Relaxed surfaces of UHfN2 (R-3m)

Miller indices refer to the conventional cell with roughly a = 3.2 Å, c = 17.2 Å. A slab's termination, or an adsorbate's site, needn't be the most stable one. Unless it was free, the lattice is the bulk crystal's, which may come from another functional.

A (10-11) slab (3 Hf, 6 N and 3 U atoms, net moment 6.1 μB), relaxed in RPBE with the first 6 atoms held:
12
Lattice="3.2864 0 0 -1.6432 5.7543 0 0 0 23.1648" pbc="T T F"
N 1.643 4.518 9.84
U 1.643 0.469 10.517
N 0 2.175 11.194
Hf 1.643 3.581 11.921
N 0 4.987 12.648
U 0 0.938 13.324
U 0 0.178 7.801
N 1.643 1.766 8.342
Hf 0 3.091 9.201
N 1.643 2.588 13.956
Hf 0 4.129 14.583
N 1.643 5.369 15.023

A (10-11) slab (3 Hf, 6 N and 3 U atoms, net moment 6.1 μB), relaxed in RPBE with the first 7 atoms held:
12
Lattice="3.2864 0 0 -1.6432 5.7543 0 0 0 23.1648" pbc="T T F"
U 0 0.178 6.551
N 1.643 1.766 7.092
Hf 0 3.091 7.951
N 1.643 4.518 8.59
U 1.643 0.469 9.267
N 0 2.175 9.944
Hf 1.643 3.581 10.671
N 0 5.019 11.432
U 0 1.008 12.203
N 1.643 2.638 12.767
Hf 0 4.176 13.362
N 1.643 5.408 13.843

A (10-11) slab (3 Hf, 6 N and 3 U atoms, net moment 6.1 μB), relaxed in RPBE with the first 7 atoms held:
12
Lattice="3.2864 0 0 -1.6432 5.7543 0 0 0 23.1648" pbc="T T F"
N 1.643 5.369 6.892
Hf 0 4.129 7.332
N 1.643 2.588 7.958
U 0 0.938 8.59
N 0 4.987 9.267
Hf 1.643 3.581 9.994
N 0 2.175 10.721
U 1.643 0.438 11.406
N 1.643 4.518 12.118
Hf 0 3.072 12.719
N 1.643 1.747 13.582
U 0 0.171 14.138

A (10-11) slab with H added as an adsorbate (1 H, 6 Hf, 12 N and 6 U atoms, net moment 12.1 μB), relaxed in RPBE with the first 14 atoms held:
25
Lattice="1.6432 5.7543 0 -6.5728 0 0 0 0 23.1648" pbc="T T F"
N -4.93 5.369 6.892
N -1.643 5.369 6.892
Hf -3.286 4.129 7.332
Hf 0 4.129 7.332
N -4.93 2.588 7.958
N -1.643 2.588 7.958
U -3.286 0.938 8.59
U 0 0.938 8.59
N -3.286 4.987 9.267
N 0 4.987 9.267
Hf -4.93 3.581 9.994
Hf -1.643 3.581 9.994
N -3.286 2.175 10.721
N 0 2.175 10.721
U -4.929 0.437 11.4
U -1.644 0.436 11.414
N -4.934 4.527 12.128
N -1.639 4.528 12.127
Hf -3.282 3.07 12.712
Hf -0.005 3.067 12.715
N -1.643 1.742 13.564
N -4.93 1.756 13.569
U -3.331 0.171 14.185
U 0.043 0.165 14.182
H -3.287 5.527 15.753
